Relaxed structures: Im-3m Na(110) on P63/mmc Ta3AlC2(0001)

6 cells of Na(110) on 9 of Ta3AlC2(0001), with [001] along [5-4-10]; the film is strained by +2.8% and −3.0% in the plane and +0.8% along its normal. The learned potential PET-MAD placed the film on the substrate, for up to three pairs of terminations. DFT then relaxed up to 6 Å on each side of the interface, with the rest of the substrate held and the rest of the film rigid, and the same atoms of each slab alone.

The interface (Al18C36Na24Ta54), relaxed in r2SCAN+rVV10:
132
Lattice="-1.5407 8.0054 0 -9.2439 0 0 0 0 43.2" pbc="T T F"
Al -7.703 2.662 7.242
Al -4.622 2.662 7.242
Al -1.54 2.662 7.242
Al -9.244 5.331 7.242
Al -6.162 5.331 7.242
Al -3.081 5.331 7.242
Al -7.703 7.999 7.242
Al -4.622 7.999 7.242
Al -1.54 7.999 7.242
Ta -9.247 1.78 9.438
Ta -6.166 1.78 9.438
Ta -3.085 1.78 9.438
Ta -7.707 4.449 9.438
Ta -4.625 4.449 9.438
Ta -1.544 4.449 9.438
Ta -9.247 7.117 9.438
Ta -6.166 7.117 9.438
Ta -3.085 7.117 9.438
C -7.705 0.889 10.682
C -4.624 0.889 10.682
C -1.542 0.889 10.682
C -9.246 3.558 10.682
C -6.164 3.558 10.682
C -3.083 3.558 10.682
C -7.705 6.226 10.682
C -4.624 6.226 10.682
C -1.542 6.226 10.682
Ta -6.163 0 11.993
Ta -3.081 0 11.993
Ta 0 0 11.993
Ta -7.703 2.668 11.993
Ta -4.622 2.668 11.993
Ta -1.541 2.668 11.993
Ta -9.244 5.337 11.993
Ta -6.163 5.337 11.993
Ta -3.081 5.337 11.993
C -9.244 1.779 13.3
C -6.163 1.779 13.3
C -3.081 1.779 13.3
C -7.703 4.447 13.3
C -4.622 4.447 13.3
C -1.541 4.447 13.3
C -9.244 7.116 13.3
C -6.163 7.116 13.3
C -3.081 7.116 13.3
Ta -7.703 0.889 14.568
Ta -4.622 0.889 14.568
Ta -1.541 0.889 14.568
Ta -9.244 3.558 14.568
Ta -6.163 3.558 14.568
Ta -3.081 3.558 14.568
Ta -7.703 6.226 14.568
Ta -4.622 6.226 14.568
Ta -1.541 6.226 14.568
Al -6.163 0 16.781
Al -3.081 0 16.781
Al 0 0 16.781
Al -7.703 2.668 16.781
Al -4.622 2.668 16.781
Al -1.541 2.668 16.781
Al -9.244 5.337 16.781
Al -6.163 5.337 16.781
Al -3.081 5.337 16.781
Ta -7.703 0.889 18.995
Ta -4.622 0.889 18.995
Ta -1.541 0.889 18.995
Ta -9.244 3.558 18.995
Ta -6.163 3.558 18.995
Ta -3.081 3.558 18.995
Ta -7.703 6.226 18.995
Ta -4.622 6.226 18.995
Ta -1.541 6.226 18.995
C -9.255 1.789 20.249
C -6.172 1.789 20.249
C -3.092 1.791 20.248
C -7.714 4.458 20.249
C -4.632 4.459 20.249
C -1.553 4.458 20.249
C -9.254 7.126 20.248
C -6.173 7.128 20.248
C -3.092 7.127 20.25
Ta -6.177 0.013 21.573
Ta -3.098 0.016 21.575
Ta -0.014 0.01 21.567
Ta -7.718 2.68 21.563
Ta -4.634 2.683 21.574
Ta -1.557 2.682 21.574
Ta -3.095 5.349 21.57
Ta -9.26 5.351 21.571
Ta -6.179 5.352 21.568
C -7.71 0.897 22.882
C -4.635 0.905 22.892
C -1.556 0.903 22.89
C -9.264 3.564 22.884
C -6.175 3.576 22.884
C -3.099 3.574 22.892
C -7.721 6.235 22.886
C -4.641 6.249 22.886
C -1.555 6.237 22.884
Ta -9.251 1.786 24.086
Ta -6.177 1.815 24.091
Ta -3.102 1.809 24.111
Ta -7.736 4.456 24.082
Ta -4.648 4.495 24.093
Ta -1.568 4.469 24.101
Ta -9.266 7.134 24.102
Ta -6.199 7.142 24.102
Ta -3.1 7.142 24.094
Na -6.989 0.853 26.948
Na -0.852 2.66 26.94
Na -4.314 3.348 26.947
Na -1.683 6.209 26.93
Na -4.772 7.861 26.913
Na -7.281 5.332 26.971
Na -0.622 0.351 30.049
Na -4.716 5.659 30.047
Na -7.3 3.016 30.053
Na -3.985 1.612 30.152
Na -1.417 4.316 30.165
Na -8.094 6.98 30.155
Na -6.997 0.97 33.133
Na -1.091 2.304 33.133
Na -4.429 3.638 33.133
Na -7.767 4.972 33.133
Na -1.861 6.306 33.133
Na -5.2 7.641 33.133
Na -0.706 0.306 36.11
Na -4.044 1.641 36.11
Na -7.382 2.975 36.11
Na -1.476 4.309 36.11
Na -4.814 5.643 36.11
Na -8.152 6.978 36.11

The strained slab of Im-3m Na(110) alone (Na24), relaxed in r2SCAN+rVV10:
24
Lattice="-1.5407 8.0054 0 -9.2439 0 0 0 0 22.4" pbc="T T F"
Na -6.792 0.961 6.517
Na -0.876 2.314 6.51
Na -4.226 3.629 6.514
Na -7.552 4.983 6.51
Na -1.656 6.296 6.517
Na -4.983 7.652 6.507
Na -0.61 0.301 9.647
Na -7.286 2.969 9.648
Na -4.719 5.638 9.647
Na -3.953 1.626 9.656
Na -1.386 4.294 9.657
Na -8.062 6.963 9.656
Na -7.007 0.961 12.666
Na -1.101 2.295 12.666
Na -4.439 3.629 12.666
Na -7.777 4.963 12.666
Na -1.872 6.297 12.666
Na -5.21 7.632 12.666
Na -0.716 0.297 15.644
Na -4.054 1.632 15.644
Na -7.392 2.966 15.644
Na -1.486 4.3 15.644
Na -4.824 5.634 15.644
Na -8.162 6.969 15.644

The interface (Al18C36Na24Ta54), relaxed in r2SCAN+rVV10:
132
Lattice="-1.5407 8.0054 0 -9.2439 0 0 0 0 43.2" pbc="T T F"
Ta -7.699 0.895 7.334
Ta -4.618 0.895 7.334
Ta -1.537 0.895 7.334
Ta -9.24 3.563 7.334
Ta -6.159 3.563 7.334
Ta -3.077 3.563 7.334
Ta -7.699 6.232 7.334
Ta -4.618 6.232 7.334
Ta -1.537 6.232 7.334
C -9.239 1.783 8.574
C -6.158 1.783 8.574
C -3.077 1.783 8.574
C -7.699 4.451 8.574
C -4.617 4.451 8.574
C -1.536 4.451 8.574
C -9.239 7.12 8.574
C -6.158 7.12 8.574
C -3.076 7.12 8.574
Ta -9.238 0.003 9.879
Ta -6.157 0.003 9.879
Ta -3.075 0.003 9.879
Ta -7.697 2.672 9.879
Ta -4.616 2.672 9.879
Ta -1.535 2.672 9.879
Ta -9.238 5.34 9.879
Ta -6.157 5.34 9.879
Ta -3.075 5.34 9.879
C -7.7 0.889 11.202
C -4.619 0.889 11.202
C -1.538 0.889 11.202
C -9.241 3.558 11.202
C -6.16 3.558 11.202
C -3.078 3.558 11.202
C -7.7 6.226 11.202
C -4.619 6.226 11.202
C -1.538 6.226 11.202
Ta -9.244 1.779 12.462
Ta -6.163 1.779 12.462
Ta -3.081 1.779 12.462
Ta -7.703 4.447 12.462
Ta -4.622 4.447 12.462
Ta -1.541 4.447 12.462
Ta -9.244 7.116 12.462
Ta -6.163 7.116 12.462
Ta -3.081 7.116 12.462
Al -6.163 0 14.675
Al -3.081 0 14.675
Al 0 0 14.675
Al -7.703 2.668 14.675
Al -4.622 2.668 14.675
Al -1.541 2.668 14.675
Al -9.244 5.337 14.675
Al -6.163 5.337 14.675
Al -3.081 5.337 14.675
Ta -9.244 1.779 16.888
Ta -6.163 1.779 16.888
Ta -3.081 1.779 16.888
Ta -7.703 4.447 16.888
Ta -4.622 4.447 16.888
Ta -1.541 4.447 16.888
Ta -9.244 7.116 16.888
Ta -6.163 7.116 16.888
Ta -3.081 7.116 16.888
C -7.703 0.889 18.156
C -4.622 0.889 18.156
C -1.541 0.889 18.156
C -9.244 3.558 18.156
C -6.163 3.558 18.156
C -3.081 3.558 18.156
C -7.703 6.226 18.156
C -4.622 6.226 18.156
C -1.541 6.226 18.156
Ta -9.241 0.002 19.461
Ta -6.163 -0.001 19.466
Ta -7.699 2.668 19.471
Ta -4.625 2.666 19.461
Ta -1.537 2.67 19.457
Ta -9.239 5.339 19.461
Ta -6.159 5.335 19.47
Ta -3.081 5.337 19.456
Ta -4.621 8.005 19.462
C -9.245 1.787 20.776
C -6.167 1.778 20.788
C -3.085 1.771 20.76
C -7.69 4.449 20.784
C -4.625 4.444 20.778
C -1.532 4.448 20.76
C -9.238 7.122 20.777
C -6.157 7.109 20.775
C -3.087 7.118 20.766
Ta -7.723 0.898 22.048
Ta -4.62 0.88 22.028
Ta -1.551 0.895 22.024
Ta -3.067 3.548 21.994
Ta -9.237 3.574 22.035
Ta -7.697 6.236 22.038
Ta -4.62 6.225 22.043
Ta -1.546 6.232 21.999
Ta -6.158 3.555 22.065
Al -4.47 2.587 24.24
Al -1.468 2.698 24.246
Al -3.029 5.177 24.194
Al -9.276 5.502 24.228
Al -6.211 0.09 24.263
Al -7.754 2.682 24.328
Al -6.159 5.312 24.312
Al -1.708 7.922 24.25
Al -4.626 7.973 24.298
Na -8.142 0.757 26.941
Na -5.814 3.46 26.932
Na -2.667 1.78 26.984
Na -9.29 4.211 26.975
Na -3.138 6.317 26.989
Na -6.628 7.051 26.985
Na -2.901 3.974 29.945
Na -9.565 6.598 29.936
Na -5.459 1.284 29.951
Na -8.805 2.579 30.07
Na -6.235 5.271 30.065
Na -3.67 7.972 30.092
Na -8.468 0.605 33.054
Na -2.562 1.939 33.054
Na -5.9 3.274 33.054
Na -9.238 4.608 33.054
Na -3.332 5.942 33.054
Na -6.67 7.276 33.054
Na -5.515 1.276 36.032
Na -8.853 2.611 36.032
Na -2.947 3.945 36.032
Na -6.285 5.279 36.032
Na -9.623 6.613 36.032
Na -3.717 7.947 36.032
